Relaxed crystal structures

PrMo6Se8 (R-3), relaxed in r2SCAN:
{"group": "R-3", "cell": {"a": 9.559, "c": 12.023}, "sites": [["Pr", "3a", 0, 0, 0], ["Mo", "18f", 0.0151, 0.1676, 0.4081], ["Se", "6c", 0, 0, 0.2422], ["Se", "18f", 0.0013, 0.6286, 0.7491]]}

PrMo6S8 (R-3), relaxed in r2SCAN:
{"group": "R-3", "cell": {"a": 9.179, "c": 11.524}, "sites": [["Pr", "3a", 0, 0, 0], ["Mo", "18f", 0.0156, 0.1739, 0.4042], ["S", "6c", 0, 0, 0.244], ["S", "18f", 0.9975, 0.624, 0.7493]]}

Mo3IrZn (Cmmm), relaxed in r2SCAN:
{"group": "Cmmm", "cell": {"a": 22.073, "b": 4.307, "c": 3.136}, "sites": [["Mo", "2a", 0, 0, 0], ["Mo", "2c", 0.5, 0, 0.5], ["Mo", "4g", 0.3982, 0, 0], ["Mo", "4h", 0.103, 0, 0.5], ["Ir", "4g", 0.1994, 0, 0], ["Zn", "4h", 0.2965, 0, 0.5]]}

Mo2Ru5Zn3 (Cmcm), relaxed in r2SCAN:
{"group": "Cmcm", "cell": {"a": 5.449, "b": 9.457, "c": 21.718}, "sites": [["Mo", "4c", 0, 0.3316, 0.25], ["Mo", "4c", 0, 0.8359, 0.25], ["Ru", "8g", 0.2471, 0.0832, 0.25], ["Mo", "8f", 0, 0.666, 0.1577], ["Ru", "8f", 0, 0.1675, 0.1507], ["Ru", "16h", 0.2454, 0.4149, 0.1488], ["Ru", "8f", 0, 0.333, 0.0465], ["Zn", "8f", 0, 0.8331, 0.0508], ["Zn", "16h", 0.251, 0.0845, 0.051]]}

Mo3Ru2Ir2Zn3 (C2/m), relaxed in r2SCAN:
{"group": "C2/m", "cell": {"a": 9.485, "b": 5.526, "c": 21.833, "beta": 89.41}, "sites": [["Ru", "4i", 0.3346, 0, 0.0484], ["Zn", "4i", 0.8257, 0, 0.049], ["Zn", "8j", 0.0832, 0.2503, 0.0483], ["Ru", "4i", 0.649, 0, 0.1471], ["Zn", "4i", 0.1676, 0, 0.1455], ["Zn", "8j", 0.4072, 0.2544, 0.1458], ["Ru", "4i", 0.3439, 0, 0.2461], ["Ru", "4i", 0.8442, 0, 0.2445], ["Mo", "8j", 0.0875, 0.2508, 0.2492], ["Ir", "4i", 0.6648, 0, 0.3468], ["Ir", "4i", 0.1655, 0, 0.3471], ["Mo", "8j", 0.4151, 0.2502, 0.3444], ["Ir", "4i", 0.3387, 0, 0.4485], ["Ir", "4i", 0.8386, 0, 0.4486], ["Mo", "8j", 0.0862, 0.25, 0.4507]]}

Mo8RuZn (C2/m), relaxed in r2SCAN:
{"group": "C2/m", "cell": {"a": 8.848, "b": 6.294, "c": 33.118, "beta": 94.76}, "sites": [["Mo", "2a", 0, 0, 0], ["Mo", "2b", 0, 0.5, 0], ["Mo", "4e", 0.25, 0.25, 0], ["Mo", "4i", 0.2709, 0, 0.0677], ["Mo", "4i", 0.771, 0, 0.0677], ["Mo", "8j", 0.021, 0.2501, 0.0677], ["Mo", "4i", 0.0421, 0, 0.1356], ["Mo", "4i", 0.5421, 0, 0.1355], ["Mo", "8j", 0.2921, 0.25, 0.1354], ["Mo", "4i", 0.3135, 0, 0.2031], ["Mo", "4i", 0.8127, 0, 0.2033], ["Mo", "8j", 0.0631, 0.2499, 0.203], ["Mo", "4i", 0.0848, 0, 0.2707], ["Mo", "4i", 0.5821, 0, 0.2712], ["Mo", "8j", 0.334, 0.2497, 0.2706], ["Mo", "4i", 0.3517, 0, 0.3393], ["Mo", "4i", 0.8549, 0, 0.3363], ["Mo", "8j", 0.1064, 0.2509, 0.3395], ["Mo", "4i", 0.146, 0, 0.4068], ["Mo", "4i", 0.6105, 0, 0.4041], ["Ru", "8j", 0.3858, 0.2805, 0.4024], ["Ru", "4i", 0.3347, 0, 0.4652], ["Zn", "4i", 0.8285, 0, 0.4686], ["Zn", "8j", 0.0849, 0.2502, 0.4701]]}

Mo10Ru15Ir14Zn21 (C2/m), relaxed in r2SCAN:
{"group": "C2/m", "cell": {"a": 9.513, "b": 5.444, "c": 32.675, "beta": 95.49}, "sites": [["Ru", "2a", 0, 0, 0], ["Zn", "2b", 0, 0.5, 0], ["Zn", "4e", 0.25, 0.25, 0], ["Ru", "4i", 0.6869, 0, 0.0641], ["Zn", "4i", 0.1829, 0, 0.0663], ["Zn", "8j", 0.4397, 0.2568, 0.0663], ["Ru", "4i", 0.0434, 0, 0.1329], ["Zn", "4i", 0.5455, 0, 0.1307], ["Zn", "8j", 0.291, 0.2541, 0.1308], ["Ru", "4i", 0.7287, 0, 0.1951], ["Zn", "4i", 0.2298, 0, 0.1983], ["Zn", "8j", 0.4815, 0.2524, 0.1979], ["Ru", "4i", 0.0893, 0, 0.2652], ["Ru", "4i", 0.5902, 0, 0.2644], ["Ru", "8j", 0.3355, 0.2567, 0.2638], ["Mo", "4i", 0.7739, 0, 0.3299], ["Mo", "4i", 0.2733, 0, 0.3275], ["Ir", "8j", 0.5264, 0.2521, 0.3297], ["Mo", "4i", 0.1331, 0, 0.3987], ["Mo", "4i", 0.6304, 0, 0.3971], ["Ir", "8j", 0.3803, 0.2482, 0.3977], ["Mo", "4i", 0.8217, 0, 0.4656], ["Ir", "4i", 0.3232, 0, 0.4656], ["Ir", "8j", 0.5736, 0.2486, 0.4661]]}

Mo10Ru15Ir14Zn21 (C2/m), no spin, relaxed in r2SCAN:
{"group": "C2/m", "cell": {"a": 9.483, "b": 5.446, "c": 32.73, "beta": 95.22}, "sites": [["Ru", "2a", 0, 0, 0], ["Zn", "2b", 0, 0.5, 0], ["Zn", "4e", 0.25, 0.25, 0], ["Ru", "4i", 0.6872, 0, 0.0644], ["Zn", "4i", 0.1835, 0, 0.0658], ["Zn", "8j", 0.4398, 0.2567, 0.0661], ["Ru", "4i", 0.0443, 0, 0.1324], ["Zn", "4i", 0.5423, 0, 0.1305], ["Zn", "8j", 0.2904, 0.254, 0.1308], ["Ru", "4i", 0.721, 0, 0.1945], ["Zn", "4i", 0.2289, 0, 0.1992], ["Zn", "8j", 0.4772, 0.2574, 0.1976], ["Ir", "4i", 0.0901, 0, 0.265], ["Mo", "4i", 0.5997, 0, 0.2656], ["Ru", "8j", 0.3378, 0.2567, 0.2646], ["Ru", "4i", 0.7793, 0, 0.331], ["Mo", "4i", 0.2774, 0, 0.3291], ["Ir", "8j", 0.5286, 0.2524, 0.3308], ["Ru", "4i", 0.1335, 0, 0.3985], ["Mo", "4i", 0.6328, 0, 0.3967], ["Ir", "8j", 0.3816, 0.2509, 0.3976], ["Mo", "4i", 0.8255, 0, 0.4673], ["Mo", "4i", 0.3221, 0, 0.4658], ["Ir", "8j", 0.5753, 0.2503, 0.4655]]}

Mo16Ru19Ir18Zn27 (Amm2), relaxed in r2SCAN:
{"group": "Amm2", "cell": {"a": 43.504, "b": 5.459, "c": 9.492}, "sites": [["Ru", "2a", 0, 0, 0.3333], ["Zn", "2a", 0, 0, 0.8381], ["Zn", "4d", 0, 0.2436, 0.0811], ["Ru", "4c", 0.0496, 0, 0], ["Zn", "4c", 0.049, 0, 0.4994], ["Zn", "8f", 0.049, 0.2492, 0.2505], ["Ru", "4c", 0.0972, 0, 0.6669], ["Zn", "4c", 0.0983, 0, 0.1634], ["Zn", "8f", 0.0986, 0.2561, 0.4188], ["Ru", "4c", 0.148, 0, 0.0026], ["Zn", "4c", 0.1467, 0, 0.5012], ["Zn", "8f", 0.147, 0.2539, 0.2491], ["Ru", "4c", 0.1945, 0, 0.6597], ["Zn", "4c", 0.1981, 0, 0.1667], ["Zn", "8f", 0.1969, 0.2575, 0.4151], ["Ir", "4c", 0.2472, 0, 0.0067], ["Mo", "4c", 0.2478, 0, 0.5163], ["Ru", "8f", 0.2469, 0.2562, 0.2553], ["Ru", "4c", 0.2967, 0, 0.6748], ["Mo", "4c", 0.2955, 0, 0.1754], ["Ir", "8f", 0.2964, 0.2518, 0.4241], ["Ir", "4c", 0.3471, 0, 0.007], ["Mo", "4c", 0.3461, 0, 0.5078], ["Ru", "8f", 0.3461, 0.2499, 0.2554], ["Mo", "4c", 0.3992, 0, 0.6788], ["Mo", "4c", 0.3965, 0, 0.1761], ["Ir", "8f", 0.3968, 0.2522, 0.4289], ["Mo", "4c", 0.45, 0, 0.0077], ["Mo", "4c", 0.4479, 0, 0.5075], ["Ir", "8f", 0.4484, 0.2489, 0.2569], ["Mo", "2b", 0.5, 0, 0.6782], ["Mo", "2b", 0.5, 0, 0.1781], ["Ir", "4e", 0.5, 0.2497, 0.4297]]}

Mo16Ru19Ir18Zn27 (P-4m2), relaxed in r2SCAN:
{"group": "P-4m2", "cell": {"a": 4.011, "c": 69.983}, "sites": [["Ir", "1a", 0, 0, 0], ["Zn", "1b", 0.5, 0.5, 0], ["Ru", "2e", 0, 0, 0.048], ["Zn", "2f", 0.5, 0.5, 0.0496], ["Ir", "2e", 0, 0, 0.0968], ["Ru", "2f", 0.5, 0.5, 0.0981], ["Ru", "2e", 0, 0, 0.147], ["Ir", "2f", 0.5, 0.5, 0.1472], ["Ir", "2e", 0, 0, 0.1974], ["Ru", "2f", 0.5, 0.5, 0.1975], ["Ru", "2e", 0, 0, 0.2479], ["Ir", "2f", 0.5, 0.5, 0.2478], ["Ir", "2e", 0, 0, 0.2982], ["Ru", "2f", 0.5, 0.5, 0.2982], ["Ru", "2e", 0, 0, 0.3487], ["Ir", "2f", 0.5, 0.5, 0.3487], ["Ir", "2e", 0, 0, 0.3991], ["Ru", "2f", 0.5, 0.5, 0.3991], ["Ru", "2e", 0, 0, 0.4496], ["Ir", "2f", 0.5, 0.5, 0.4495], ["Ir", "1d", 0, 0, 0.5], ["Ru", "1c", 0.5, 0.5, 0.5], ["Zn", "2g", 0, 0.5, 0.0244], ["Zn", "2g", 0, 0.5, 0.9755], ["Zn", "2g", 0, 0.5, 0.0728], ["Zn", "2g", 0, 0.5, 0.9266], ["Mo", "2g", 0, 0.5, 0.1207], ["Zn", "2g", 0, 0.5, 0.8782], ["Zn", "2g", 0, 0.5, 0.1721], ["Mo", "2g", 0, 0.5, 0.8283], ["Mo", "2g", 0, 0.5, 0.2224], ["Zn", "2g", 0, 0.5, 0.7774], ["Zn", "2g", 0, 0.5, 0.273], ["Mo", "2g", 0, 0.5, 0.7271], ["Mo", "2g", 0, 0.5, 0.3233], ["Zn", "2g", 0, 0.5, 0.6766], ["Zn", "2g", 0, 0.5, 0.3739], ["Mo", "2g", 0, 0.5, 0.6262], ["Mo", "2g", 0, 0.5, 0.4243], ["Zn", "2g", 0, 0.5, 0.5757], ["Zn", "2g", 0, 0.5, 0.4748], ["Mo", "2g", 0, 0.5, 0.5252]]}
